Relaxed structures from a DFT study of these cases:
- solid Si6Cl12 (SMILES Cl[Si]1(Cl)[Si](Cl)(Cl)[Si](Cl)(Cl)[Si](Cl)(Cl)[Si](Cl)(Cl)[Si]1(Cl)Cl); molecular crystal, 2 formula units per primitive cell
- gaseous Si6Cl12 (SMILES Cl[Si]1(Cl)[Si](Cl)(Cl)[Si](Cl)(Cl)[Si](Cl)(Cl)[Si](Cl)(Cl)[Si]1(Cl)Cl); 2 formula units per primitive cell

They can include metastable forms, forms that only their symmetry keeps from distorting, and reference structures, such as a clean host or a free molecule. Many lattices were held, and may come from another functional.

The crystal (Si6Cl12), relaxed in rev-vdW-DF2 with the lattice free:
{"group": "C2/c", "cell": {"a": 17.553, "b": 9.676, "c": 13.247, "beta": 110.65}, "sites": [["Cl", "8f", 0.0078, 0.1153, 0.8931], ["Cl", "8f", 0.0711, 0.4379, 0.4249], ["Cl", "8f", 0.117, 0.2517, 0.1375], ["Cl", "8f", 0.1301, 0.3752, 0.7502], ["Cl", "8f", 0.1949, 0.1428, 0.5799], ["Cl", "8f", 0.2024, 0.0154, 0.3437], ["Si", "8f", 0.1176, 0.1993, 0.9868], ["Si", "8f", 0.1459, 0.4054, 0.9104], ["Si", "8f", 0.2171, 0.0283, 0.0021]]}

A free molecule (12 Cl and 6 Si atoms), relaxed in rev-vdW-DF2:
18
pbc="F F F"
Cl 0.237 3.263 0.748
Cl -1.711 3.241 -2.024
Cl 2.405 2.263 -2.573
Cl 0.155 -0.149 -3.349
Cl -3.472 1.742 1.562
Cl -3.17 -0.443 -1.009
Cl 3.472 -1.742 -1.562
Cl 3.17 0.443 1.009
Cl -2.405 -2.263 2.573
Cl -0.155 0.149 3.349
Cl -0.237 -3.263 -0.748
Cl 1.711 -3.241 2.024
Si -0.665 2.084 -0.682
Si 1.043 0.916 -1.823
Si -2.16 0.632 0.431
Si 2.16 -0.632 -0.431
Si -1.043 -0.916 1.823
Si 0.665 -2.084 0.682
